Relaxed structures from a DFT study of interstitial H in amorphous In-Ga-Zn oxide (In:Ga:Zn = 1:4:1)

They can include metastable forms and reference structures, such as a clean host or a free molecule. Learned potentials proposed many of the starting structures, and made any amorphous part.

A periodic cell (Ga48HIn12O102Zn12, charge -1), relaxed in r2SCAN:
175
Lattice="12.8583 0 0 0 12.8583 0 0 0 12.8583" pbc="T T T"
O 0.753 7.445 0.027
O 2.606 10.953 0.026
Ga 6.134 10.155 0.136
Ga 11.881 8.169 0.161
Ga 9.678 2.434 0.274
Ga 6.483 6.706 0.323
In 1.712 12.855 0.253
Ga 3.406 5.168 0.551
O 7.445 11.458 0.574
O 5.987 1.213 0.71
O 8.154 5.873 0.685
O 11.036 6.451 0.666
Zn 11.647 12.383 0.782
O 11.172 1.562 0.883
O 6.696 8.502 0.892
O 4.115 3.465 1.008
O 1.477 2.104 1.147
Ga 5.013 12.458 1.259
Zn 7.06 4.313 1.513
Ga 8.998 11.354 1.568
O 3.408 0.422 1.742
O 8.606 2.886 1.731
O 5.108 10.61 1.662
O 2.051 8.891 1.759
O 0.479 12.193 1.784
O 5.912 5.952 1.948
Ga 3.089 2.304 2.014
In 12.538 2.684 2.004
O 11.829 8.766 2.038
O 2.983 5.782 2.307
Zn 7.052 1.539 2.373
Ga 11.323 5.972 2.403
Zn 3.616 9.705 2.371
O 10.571 11.911 2.439
O 8.835 9.688 2.512
O 11.078 4.157 2.597
Ga 0.656 8.193 2.691
O 0.216 6.377 2.869
O 8.226 12.774 2.932
In 6.869 8.728 2.95
O 6.461 3.201 3.11
Ga 4.588 6.444 3.086
O 5.642 0.023 3.172
Ga 9.44 3.521 3.237
Ga 10.343 8.863 3.165
O 10.086 7.011 3.35
O 1.02 3.614 3.513
O 4.695 8.282 3.457
Ga 0.32 12.769 3.456
Ga 10.018 0.394 3.602
O 11.905 1.267 3.585
Ga 1.623 5.347 3.556
O 3.681 2.44 3.79
In 3.741 0.074 4.015
Ga 6.977 11.953 4.046
O 3.437 10.736 4.14
Ga 5.164 3.531 4.289
O 1.784 0.54 4.367
O 9.563 2.061 4.385
O 8.651 4.632 4.418
O 1.04 8.68 4.38
O 6.392 10.236 4.399
O 4.676 5.295 4.516
O 7.287 7.446 4.539
Ga 8.82 6.413 4.568
O 12.804 11.498 4.723
Zn 1.629 10.408 4.836
Zn 1.732 2.45 4.889
O 10.604 9.306 4.977
Ga 4.699 9.609 5.051
O 2.092 6.083 5.176
O 9.986 12.309 5.244
Zn 11.573 2.232 5.268
Ga 11.224 10.956 5.437
O 7.293 12.504 5.808
O 4.562 0.558 5.918
O 11.873 6.56 5.99
Zn 9.104 3.272 6.069
O 10.97 3.802 6.08
In 0.858 7.556 6.116
O 5.419 3.192 6.167
O 9.223 7.119 6.241
In 3.869 6.111 6.319
O 4.436 8.222 6.302
O 12.837 1.494 6.455
Ga 10.832 8.026 6.51
O 2.39 2.775 6.624
H 12.425 8.834 6.735
O 1.597 10.597 6.729
O 4.644 10.788 6.695
Ga 8.931 12.699 6.742
Ga 4.004 2.042 6.828
In 7.294 7.569 6.814
Ga 5.726 12.278 6.756
In 0.567 12.464 6.964
Ga 11.662 5.095 7.121
O 5.866 6.044 7.059
O 11.659 11.326 7.204
Ga 6.362 4.273 7.349
O 8.166 4.39 7.291
O 9.261 1.516 7.392
O 0.538 4.797 7.65
Ga 3.05 11.087 7.703
O 2.04 7.287 7.811
O 2.473 12.844 7.832
O 9.018 11.277 7.931
O 6.553 9.187 7.994
In 0.666 2.709 8.068
O 3.601 4.955 8.102
Ga 4.743 8.744 8.087
O 10.45 8.681 8.261
O 10.645 5.864 8.451
Ga 10.647 10.499 8.474
O 6.359 12.479 8.451
O 4.453 1.982 8.608
Ga 1.906 5.482 8.674
O 7.749 6.674 8.817
O 11.541 3.153 8.937
Ga 8.982 5.201 8.878
O 3.337 9.665 8.868
Ga 9.988 2.196 8.95
O 0.463 0.856 9.19
O 5.946 4.143 9.231
In 7.426 10.727 9.212
Ga 4.021 3.628 9.419
Zn 5.877 6.073 9.365
O 4.585 7.445 9.427
Ga 1.951 8.304 9.519
Ga 5.306 0.658 9.594
O 2.022 3.568 9.583
Ga 2.14 0.121 9.747
O 8.864 3.494 9.708
In 11.347 7.413 9.84
O 0.188 8.833 9.803
O 3.976 12.298 9.781
O 2 6.486 10.224
O 11.058 10.964 10.185
O 1.58 11.245 10.165
O 10.555 0.973 10.295
Ga 8.037 7.536 10.471
O 8.317 9.318 10.479
Zn 7.261 3.308 10.707
O 7.921 12.108 10.715
Ga 12.387 1.111 10.787
Zn 11.583 3.985 10.757
O 12.235 5.785 10.845
O 9.329 6.233 10.762
Ga 12.823 10.632 10.816
O 6.168 1.529 10.941
In 3.687 10.772 11.124
O 3.939 3.325 11.257
O 6.493 6.935 11.296
Ga 4.531 7.784 11.274
O 2.789 8.729 11.313
Ga 9.559 12.694 11.339
O 2.327 1.106 11.378
Ga 1.944 3.003 11.432
O 5.358 9.473 11.436
O 0.057 2.725 11.48
Zn 9.829 9.965 11.507
Ga 0.956 6.082 11.693
O 10.685 8.308 11.654
O 12.686 12.535 11.896
Ga 6.94 0.146 12.155
O 10.201 3.927 12.22
O 5.286 11.967 12.264
O 8.639 1.112 12.371
O 6.63 3.83 12.442
Ga 5.225 2.674 12.473
O 1.852 4.666 12.501
Ga 9.652 5.672 12.522
O 12.817 9.858 12.506
O 4.39 6.542 12.661
O 10.035 11.473 12.712
Ga 1.698 9.244 12.825

A periodic cell (Ga48HIn12O102Zn12, charge -1), relaxed in HSE06:
175
Lattice="12.8583 0 0 0 12.8583 0 0 0 12.8583" pbc="T T T"
O 0.753 7.44 0.017
O 2.585 10.965 0.012
Ga 11.886 8.16 0.155
Ga 6.123 10.161 0.159
In 1.697 0.004 0.256
Ga 9.678 2.444 0.28
Ga 6.486 6.725 0.328
Ga 3.409 5.168 0.549
O 7.444 11.457 0.584
O 5.981 1.211 0.708
O 8.147 5.881 0.677
O 11.025 6.457 0.671
Zn 11.633 12.414 0.774
O 11.177 1.592 0.888
O 6.691 8.512 0.921
O 4.101 3.457 0.991
O 1.465 2.108 1.174
Ga 5.005 12.463 1.261
Zn 7.056 4.315 1.5
Ga 8.996 11.35 1.565
O 3.403 0.424 1.737
O 8.613 2.899 1.736
O 5.084 10.621 1.664
O 2.048 8.893 1.75
O 0.463 12.222 1.774
O 5.898 5.949 1.93
Ga 3.087 2.297 2.009
In 12.538 2.681 2.034
O 11.833 8.758 2.039
O 2.987 5.778 2.305
Zn 7.046 1.544 2.372
Ga 11.331 5.977 2.401
Zn 3.612 9.695 2.393
O 10.546 11.943 2.423
O 8.845 9.689 2.516
O 11.086 4.165 2.595
Ga 0.661 8.199 2.692
O 0.222 6.384 2.868
In 6.878 8.736 2.967
O 8.21 12.779 2.952
O 6.459 3.205 3.11
Ga 4.59 6.444 3.078
O 5.624 0.022 3.179
Ga 9.454 3.525 3.238
Ga 10.351 8.863 3.167
O 10.099 7.014 3.357
O 1.014 3.627 3.525
O 4.704 8.276 3.461
Ga 0.314 12.773 3.454
Ga 10.003 0.397 3.609
O 11.903 1.267 3.598
Ga 1.625 5.351 3.554
O 3.683 2.45 3.78
In 3.733 0.063 4.017
Ga 6.961 11.962 4.054
O 3.428 10.731 4.156
O 1.79 0.548 4.333
Ga 5.163 3.536 4.284
O 9.567 2.067 4.382
O 8.673 4.643 4.414
O 1.079 8.66 4.379
O 6.38 10.242 4.392
O 4.678 5.3 4.51
O 7.302 7.458 4.54
Ga 8.827 6.422 4.567
O 12.792 11.468 4.667
Zn 1.762 2.451 4.874
Zn 1.605 10.408 4.852
O 10.613 9.313 4.975
Ga 4.695 9.605 5.053
O 2.1 6.072 5.178
O 9.989 12.309 5.246
Zn 11.566 2.203 5.301
Ga 11.239 10.964 5.433
O 7.287 12.489 5.82
O 4.562 0.552 5.916
O 11.875 6.557 6.011
Zn 9.106 3.292 6.063
O 10.976 3.791 6.1
In 0.858 7.538 6.104
O 5.416 3.2 6.162
O 9.221 7.133 6.238
In 3.879 6.115 6.306
O 4.427 8.222 6.303
O 12.84 1.475 6.481
Ga 10.837 8.028 6.501
O 2.393 2.747 6.626
H 12.447 8.841 6.704
O 1.571 10.641 6.738
O 4.635 10.783 6.695
Ga 8.932 12.694 6.741
Ga 4.015 2.041 6.823
In 7.303 7.565 6.824
Ga 5.717 12.269 6.76
O 5.871 6.054 7.05
Ga 11.662 5.089 7.133
In 0.555 12.479 7.07
O 11.658 11.332 7.199
Ga 6.353 4.284 7.348
O 8.155 4.388 7.295
O 9.265 1.502 7.398
O 0.535 4.788 7.662
Ga 3.041 11.075 7.698
O 2.026 7.287 7.801
O 9.023 11.272 7.93
O 2.493 12.83 7.869
O 6.555 9.183 7.986
In 0.67 2.71 8.069
O 3.604 4.958 8.084
Ga 4.746 8.742 8.084
O 10.481 8.676 8.251
O 10.644 5.856 8.461
Ga 10.653 10.491 8.464
O 6.336 12.448 8.46
O 4.48 1.979 8.597
Ga 1.915 5.488 8.656
O 7.749 6.668 8.822
Ga 9.991 2.191 8.95
O 11.548 3.135 8.943
Ga 8.981 5.197 8.878
O 3.334 9.657 8.854
O 0.471 0.844 9.184
O 5.937 4.153 9.223
In 7.44 10.727 9.205
Ga 4.022 3.62 9.403
Zn 5.882 6.081 9.377
O 4.594 7.456 9.434
Ga 1.95 8.303 9.511
Ga 5.305 0.651 9.597
O 2.037 3.561 9.566
O 8.861 3.489 9.697
Ga 2.147 0.11 9.773
In 11.354 7.41 9.841
O 0.191 8.821 9.8
O 3.976 12.308 9.835
O 2.001 6.486 10.207
O 11.073 10.949 10.168
O 1.574 11.237 10.16
O 10.552 0.966 10.295
Ga 8.039 7.536 10.472
O 8.322 9.315 10.458
Zn 7.253 3.291 10.694
O 7.92 12.102 10.718
Ga 12.387 1.109 10.778
Zn 11.587 3.989 10.761
O 12.242 5.791 10.841
O 9.325 6.238 10.766
Ga 12.826 10.616 10.811
O 6.173 1.516 10.939
In 3.689 10.77 11.144
O 3.943 3.296 11.237
O 6.497 6.954 11.305
Ga 4.521 7.789 11.278
O 2.784 8.734 11.308
Ga 9.547 12.706 11.346
O 2.305 1.107 11.389
Ga 1.948 3.005 11.413
O 0.067 2.723 11.452
O 5.339 9.472 11.471
Zn 9.841 9.965 11.487
O 10.696 8.307 11.645
Ga 0.966 6.085 11.679
O 12.682 12.541 11.89
Ga 6.938 0.141 12.161
O 10.189 3.932 12.217
O 5.295 11.962 12.279
O 8.638 1.118 12.378
O 6.627 3.817 12.434
Ga 5.223 2.671 12.468
O 1.869 4.67 12.475
Ga 9.647 5.675 12.523
O 12.817 9.847 12.496
O 4.386 6.539 12.649
O 10.026 11.475 12.701
Ga 1.694 9.248 12.821

A periodic cell (Ga48HIn12O102Zn12, charge +1), relaxed in r2SCAN:
175
Lattice="12.8583 0 0 0 12.8583 0 0 0 12.8583" pbc="T T T"
O 2.612 10.902 0.027
Ga 6.164 10.148 0.113
Ga 9.666 2.442 0.241
Ga 11.816 8.016 0.23
In 1.733 12.839 0.247
Ga 6.496 6.701 0.349
H 12.852 10.605 0.455
Ga 3.425 5.148 0.555
O 7.463 11.461 0.6
O 6.004 1.185 0.683
O 8.152 5.843 0.704
O 11.002 6.381 0.711
O 11.204 1.647 0.842
Zn 11.572 12.577 0.8
O 6.741 8.504 0.884
O 4.129 3.437 0.984
O 1.473 2.053 1.209
Ga 5.045 12.431 1.245
Zn 7.033 4.286 1.485
O 5.129 10.579 1.648
Ga 9.012 11.382 1.614
O 3.425 0.388 1.699
O 8.603 2.847 1.707
O 0.43 12.096 1.74
O 2.044 8.857 1.804
Ga 3.126 2.264 1.992
In 12.556 2.753 1.993
O 5.922 5.951 1.969
O 11.782 8.776 2.005
Zn 7.059 1.506 2.347
O 2.984 5.773 2.301
Zn 3.624 9.708 2.364
Ga 11.298 5.944 2.465
O 10.587 11.978 2.482
O 11.052 4.144 2.635
O 8.852 9.721 2.575
Ga 0.602 8.196 2.696
O 0.2 6.38 2.858
In 6.843 8.782 2.937
O 8.235 12.788 2.988
O 6.469 3.172 3.066
Ga 4.582 6.441 3.086
O 5.64 0.009 3.158
Ga 9.378 3.518 3.215
Ga 10.343 8.866 3.21
O 10.114 7.019 3.432
Ga 0.307 12.796 3.397
O 11.928 1.318 3.549
O 4.673 8.281 3.469
O 0.973 3.682 3.578
Ga 1.633 5.396 3.574
Ga 10.026 0.44 3.669
O 3.695 2.429 3.773
In 3.745 0.054 4.005
O 3.403 10.723 4.129
Ga 6.963 11.966 4.081
O 1.787 0.569 4.27
Ga 5.193 3.513 4.253
O 9.615 2.12 4.419
O 8.572 4.626 4.38
O 0.684 8.827 4.36
O 6.359 10.248 4.41
O 4.675 5.259 4.495
Ga 8.736 6.394 4.52
O 7.262 7.488 4.526
Zn 1.582 10.464 4.738
Zn 1.785 2.465 4.844
O 12.829 11.646 4.833
Zn 11.683 2.522 5.111
O 2.163 6.265 5.121
O 10.621 9.326 5.052
Ga 4.682 9.569 5.055
O 9.988 12.334 5.297
Ga 11.229 10.996 5.453
O 4.52 0.497 5.932
O 11.039 4.103 5.931
O 7.245 12.484 5.854
O 5.461 3.152 6.13
Zn 9.232 3.314 6.072
In 1.127 7.836 6.142
O 9.156 7.028 6.234
In 3.918 6.051 6.302
O 12.085 6.988 6.305
O 4.506 8.154 6.327
O 12.738 1.663 6.428
Ga 10.627 8.043 6.516
O 2.393 2.691 6.614
O 1.631 9.908 6.595
O 4.573 10.706 6.677
Ga 4.049 2.046 6.779
In 7.217 7.557 6.781
Ga 5.654 12.197 6.786
Ga 8.88 12.745 6.761
In 0.406 12.647 6.946
O 5.904 5.96 7.04
Ga 11.756 5.29 7.095
O 11.766 11.233 7.22
Ga 6.427 4.201 7.325
O 8.225 4.365 7.281
O 9.277 1.552 7.394
O 0.587 4.848 7.614
Ga 2.879 10.78 7.57
O 2.292 12.491 7.706
O 2.054 7.303 7.908
O 9.031 11.314 7.941
O 6.561 9.18 7.996
In 0.656 2.788 8.057
O 3.608 4.934 8.078
Ga 4.759 8.708 8.121
O 10.58 8.751 8.217
O 10.661 5.924 8.438
Ga 10.639 10.564 8.498
O 6.316 12.416 8.47
O 4.396 1.931 8.579
Ga 1.938 5.507 8.686
Ga 9.013 5.204 8.842
O 7.756 6.652 8.811
O 11.546 3.186 8.921
O 3.355 9.624 8.928
Ga 10.002 2.215 8.959
O 0.494 0.862 9.123
O 5.956 4.073 9.192
In 7.431 10.711 9.219
Zn 5.893 6.005 9.32
Ga 4.019 3.592 9.386
O 4.627 7.391 9.433
Ga 5.286 0.646 9.588
O 2.021 3.586 9.569
Ga 1.965 8.277 9.6
Ga 2.123 0.05 9.689
O 8.889 3.523 9.717
O 3.92 12.335 9.776
In 11.347 7.423 9.872
O 0.207 8.846 9.941
O 11.04 10.981 10.22
O 1.578 11.208 10.2
O 10.598 0.966 10.266
O 2.021 6.458 10.273
O 8.372 9.291 10.441
Ga 8.025 7.52 10.461
Zn 7.27 3.288 10.681
Zn 11.585 3.99 10.747
O 7.965 12.066 10.726
Ga 12.432 1.111 10.764
O 9.383 6.297 10.777
Ga 12.809 10.661 10.801
O 6.186 1.502 10.916
O 12.225 5.795 10.886
In 3.716 10.766 11.108
O 3.938 3.271 11.225
O 2.252 1.076 11.348
O 6.511 6.91 11.316
Ga 4.61 7.746 11.273
O 2.85 8.688 11.342
Ga 9.607 12.679 11.317
Ga 1.956 2.988 11.404
O 5.398 9.462 11.403
O 0.068 2.73 11.453
Zn 9.777 9.974 11.57
Ga 0.962 6.043 11.712
O 10.772 8.392 11.683
O 12.667 12.518 11.889
Ga 6.973 0.131 12.136
O 10.197 3.926 12.194
O 5.315 11.934 12.242
O 8.671 1.099 12.335
Ga 5.237 2.645 12.443
O 6.636 3.807 12.417
O 1.857 4.637 12.524
Ga 9.619 5.639 12.513
O 0.026 9.926 12.61
O 4.406 6.533 12.682
Ga 1.814 9.136 12.846
O 10.06 11.489 12.753
O 0.728 7.478 12.85

A periodic cell (Ga48HIn12O102Zn12, charge +1), relaxed in HSE06:
175
Lattice="12.8583 0 0 0 12.8583 0 0 0 12.8583" pbc="T T T"
O 2.595 10.916 0.009
Ga 6.152 10.153 0.134
Ga 9.664 2.451 0.249
Ga 11.815 8.008 0.225
In 1.718 12.845 0.25
Ga 6.496 6.718 0.354
H 12.856 10.621 0.428
Ga 3.427 5.149 0.554
O 7.463 11.457 0.602
O 5.996 1.183 0.68
O 8.143 5.851 0.695
O 10.988 6.388 0.716
Zn 11.566 12.595 0.797
O 11.201 1.669 0.856
O 6.73 8.513 0.916
O 4.113 3.43 0.97
O 1.46 2.053 1.23
Ga 5.03 12.438 1.237
Zn 7.028 4.287 1.476
O 5.105 10.596 1.643
Ga 9.009 11.379 1.61
O 3.417 0.392 1.692
O 8.607 2.861 1.714
O 0.421 12.109 1.739
O 2.05 8.855 1.789
Ga 3.12 2.26 1.989
In 12.555 2.746 2.022
O 5.91 5.948 1.955
O 11.787 8.765 2.002
Zn 7.048 1.511 2.346
O 2.989 5.771 2.303
Zn 3.629 9.695 2.384
Ga 11.306 5.949 2.462
O 10.567 11.996 2.471
O 11.061 4.152 2.633
O 8.863 9.719 2.577
Ga 0.611 8.194 2.681
O 0.209 6.381 2.847
In 6.858 8.783 2.957
O 8.223 12.79 3
O 6.469 3.177 3.072
Ga 4.586 6.44 3.082
O 5.626 0.009 3.162
Ga 9.395 3.522 3.213
Ga 10.354 8.866 3.208
O 10.125 7.023 3.436
Ga 0.31 12.8 3.399
O 4.686 8.276 3.475
O 11.929 1.312 3.561
O 0.978 3.688 3.584
Ga 1.636 5.398 3.571
Ga 10.012 0.439 3.669
O 3.7 2.437 3.764
In 3.744 0.047 4.005
O 3.402 10.72 4.139
Ga 6.951 11.974 4.085
O 1.8 0.575 4.243
Ga 5.19 3.517 4.251
O 0.715 8.802 4.349
O 9.622 2.123 4.414
O 8.599 4.638 4.375
O 6.353 10.253 4.399
O 4.68 5.265 4.494
Ga 8.749 6.403 4.524
O 7.279 7.496 4.534
Zn 1.575 10.452 4.75
Zn 1.808 2.465 4.836
O 12.839 11.65 4.833
O 10.648 9.333 5.046
Zn 11.666 2.493 5.145
O 2.169 6.25 5.125
Ga 4.683 9.568 5.059
O 9.987 12.333 5.295
Ga 11.24 11.009 5.448
O 4.522 0.494 5.929
O 7.24 12.473 5.862
O 11.041 4.093 5.954
O 5.455 3.162 6.128
Zn 9.223 3.34 6.064
In 1.134 7.818 6.134
O 9.162 7.052 6.232
In 3.927 6.056 6.294
O 12.092 6.986 6.312
O 4.491 8.157 6.329
O 12.738 1.651 6.453
Ga 10.643 8.05 6.51
O 2.392 2.665 6.618
O 1.629 9.878 6.595
O 4.568 10.703 6.676
Ga 4.054 2.043 6.776
In 7.232 7.551 6.796
Ga 5.646 12.191 6.788
Ga 8.88 12.744 6.759
O 5.906 5.976 7.039
In 0.396 12.653 6.991
Ga 11.758 5.29 7.102
O 11.764 11.244 7.215
Ga 6.412 4.214 7.327
O 8.208 4.368 7.283
O 9.279 1.542 7.4
O 0.582 4.841 7.63
Ga 2.87 10.757 7.564
O 2.276 12.458 7.717
O 2.049 7.298 7.903
O 9.036 11.313 7.938
O 6.564 9.172 7.99
In 0.657 2.789 8.063
O 3.609 4.931 8.059
Ga 4.762 8.699 8.12
O 10.599 8.752 8.208
O 10.661 5.923 8.444
Ga 10.644 10.56 8.489
O 6.294 12.388 8.477
O 4.419 1.929 8.569
Ga 1.947 5.508 8.673
Ga 9.013 5.2 8.836
O 7.761 6.646 8.82
O 11.55 3.174 8.931
O 3.358 9.613 8.923
Ga 10.005 2.212 8.959
O 0.5 0.861 9.126
O 5.946 4.083 9.188
In 7.445 10.714 9.209
Zn 5.902 6.013 9.341
Ga 4.019 3.583 9.374
O 4.634 7.397 9.442
Ga 5.279 0.636 9.589
O 2.034 3.58 9.556
Ga 1.967 8.271 9.593
Ga 2.114 0.036 9.706
O 8.885 3.521 9.704
O 3.908 12.341 9.802
In 11.351 7.42 9.877
O 0.209 8.83 9.932
O 11.058 10.97 10.203
O 1.571 11.197 10.197
O 10.596 0.965 10.272
O 2.019 6.455 10.259
O 8.369 9.294 10.427
Ga 8.03 7.524 10.464
Zn 7.262 3.269 10.67
O 7.966 12.066 10.725
Ga 12.433 1.111 10.765
Zn 11.59 3.995 10.756
O 9.386 6.311 10.785
Ga 12.811 10.636 10.789
O 6.186 1.489 10.912
O 12.229 5.804 10.89
In 3.715 10.767 11.118
O 3.939 3.244 11.209
O 6.517 6.932 11.324
Ga 4.601 7.752 11.279
O 2.842 8.69 11.339
Ga 9.592 12.699 11.327
O 2.232 1.073 11.355
O 0.075 2.731 11.437
Ga 1.96 2.987 11.389
O 5.375 9.463 11.439
Zn 9.788 9.983 11.546
Ga 0.97 6.049 11.703
O 10.786 8.402 11.675
O 12.666 12.527 11.892
Ga 6.967 0.126 12.137
O 10.182 3.93 12.191
O 5.319 11.935 12.244
O 8.662 1.111 12.341
Ga 5.233 2.642 12.44
O 6.632 3.795 12.409
O 1.872 4.645 12.503
Ga 9.611 5.642 12.514
O 0.029 9.93 12.601
O 4.406 6.529 12.672
O 10.052 11.499 12.742
O 0.725 7.481 12.842
Ga 1.812 9.146 12.839

A periodic cell (Ga48HIn12O102Zn12, charge +1), relaxed in r2SCAN:
175
Lattice="12.8583 0 0 0 12.8583 0 0 0 12.8583" pbc="T T T"
Ga 1.7 9.229 0
O 2.623 10.931 0.038
O 0.748 7.436 0.059
Ga 6.146 10.146 0.122
Ga 11.867 8.163 0.152
In 1.722 12.831 0.249
Ga 9.673 2.413 0.255
Ga 6.507 6.701 0.342
Ga 3.424 5.145 0.535
O 7.445 11.466 0.593
O 5.979 1.176 0.696
O 8.159 5.836 0.705
O 11.012 6.467 0.672
Zn 11.658 12.364 0.799
O 11.172 1.536 0.853
O 6.725 8.504 0.891
O 4.132 3.441 0.996
O 1.482 2.064 1.187
Ga 5.02 12.435 1.264
Zn 7.036 4.282 1.486
Ga 9.004 11.378 1.601
O 8.595 2.836 1.711
O 5.124 10.588 1.667
O 3.407 0.389 1.78
O 2.008 8.916 1.821
O 0.508 12.158 1.808
In 12.521 2.713 1.921
Ga 3.122 2.277 1.99
O 5.928 5.952 1.962
O 11.782 8.778 2.033
Zn 7.062 1.499 2.347
O 2.991 5.773 2.285
Ga 11.293 5.968 2.4
Zn 3.616 9.706 2.351
O 10.59 11.934 2.485
O 11.052 4.153 2.589
O 8.828 9.722 2.575
Ga 0.59 8.192 2.689
O 0.185 6.381 2.885
In 6.84 8.77 2.944
O 8.243 12.777 2.983
O 6.446 3.156 3.065
Ga 4.588 6.439 3.075
O 5.633 0.009 3.186
Ga 9.389 3.522 3.203
Ga 10.326 8.86 3.184
O 10.095 7.01 3.407
Ga 0.354 12.848 3.427
O 0.961 3.651 3.523
Ga 1.621 5.364 3.506
O 4.661 8.281 3.467
Ga 10.051 0.434 3.642
O 11.945 1.328 3.567
O 3.667 2.439 3.792
In 3.733 0.074 4.041
Ga 6.968 11.955 4.072
O 3.389 10.726 4.161
Ga 5.197 3.516 4.27
O 9.619 2.113 4.398
O 8.554 4.612 4.371
O 0.793 8.726 4.413
O 6.351 10.243 4.421
O 1.754 0.552 4.514
O 4.707 5.27 4.489
Ga 8.728 6.383 4.501
O 7.256 7.483 4.535
Zn 1.591 10.4 4.698
Zn 1.825 2.562 4.832
O -0.001 11.578 4.769
O 10.644 9.318 5.031
Zn 11.662 2.573 5.078
O 2.169 6.1 5.113
Ga 4.684 9.562 5.058
O 10.055 12.359 5.307
Ga 11.247 10.984 5.444
O 7.277 12.469 5.846
O 4.543 0.528 5.949
O 10.993 4.129 5.915
Zn 9.197 3.331 6.074
In 1.114 7.602 6.107
O 5.419 3.191 6.161
O 9.166 7.01 6.214
In 3.936 6.029 6.304
O 12.044 6.94 6.295
O 4.414 8.17 6.322
O 12.55 1.717 6.514
Ga 10.62 8.042 6.493
O 2.323 2.591 6.642
O 1.587 9.944 6.72
O 4.549 10.742 6.675
In 0.53 12.785 6.653
Ga 8.912 12.773 6.744
Ga 4.027 2.06 6.813
In 7.257 7.538 6.811
Ga 5.68 12.21 6.772
Ga 11.711 5.254 7.128
O 5.893 5.992 7.058
H 0.717 10.181 7.113
O 11.975 11.162 7.172
O 8.208 4.378 7.314
O 9.251 1.58 7.393
Ga 6.408 4.235 7.363
O 0.568 4.849 7.614
Ga 2.973 10.887 7.709
O 2.249 12.528 7.693
O 2.081 7.266 7.875
O 9.124 11.344 7.916
O 6.55 9.189 7.958
In 0.611 2.788 8.108
O 3.585 4.879 8.05
Ga 4.764 8.652 8.121
O 10.588 8.784 8.169
O 10.631 5.943 8.443
Ga 10.753 10.595 8.455
O 6.332 12.414 8.46
O 4.383 1.929 8.606
Ga 1.934 5.475 8.699
O 7.755 6.669 8.823
O 11.511 3.232 8.945
Ga 9.004 5.201 8.907
O 3.363 9.582 8.921
Ga 9.993 2.216 8.964
O 0.497 0.917 9.183
O 5.942 4.087 9.224
In 7.491 10.719 9.171
Ga 4.017 3.596 9.41
Zn 5.936 6.007 9.46
O 4.62 7.366 9.454
Ga 5.265 0.612 9.582
O 2.008 3.596 9.593
Ga 1.963 8.257 9.599
Ga 2.081 0.065 9.714
O 8.873 3.499 9.742
O 3.893 12.271 9.677
In 11.383 7.427 9.83
O 0.203 8.83 9.779
O 11.081 10.986 10.19
O 1.576 11.195 10.172
O 10.585 0.972 10.28
O 2.03 6.453 10.271
O 8.366 9.306 10.426
Ga 8.061 7.531 10.478
Zn 7.269 3.248 10.707
O 7.951 12.074 10.709
Ga 12.408 1.111 10.8
Zn 11.588 3.994 10.788
O 9.342 6.219 10.768
O 6.142 1.48 10.92
O 12.251 5.792 10.85
Ga 12.822 10.634 10.854
In 3.693 10.765 11.117
O 3.93 3.298 11.247
O 6.528 6.925 11.315
Ga 4.545 7.764 11.293
Ga 9.579 12.697 11.33
O 2.316 1.071 11.365
Ga 1.951 2.983 11.426
O 2.799 8.707 11.354
O 5.363 9.456 11.429
O 0.063 2.723 11.503
Zn 9.825 9.98 11.511
O 10.699 8.326 11.623
Ga 0.96 6.06 11.729
O 12.7 12.52 11.9
Ga 6.945 0.117 12.134
O 5.279 11.94 12.244
O 8.627 1.12 12.321
O 10.23 3.921 12.251
O 6.626 3.791 12.425
Ga 5.223 2.636 12.451
O 1.851 4.636 12.527
Ga 9.645 5.653 12.526
O 12.821 9.846 12.526
O 4.417 6.518 12.667
O 10.04 11.481 12.732
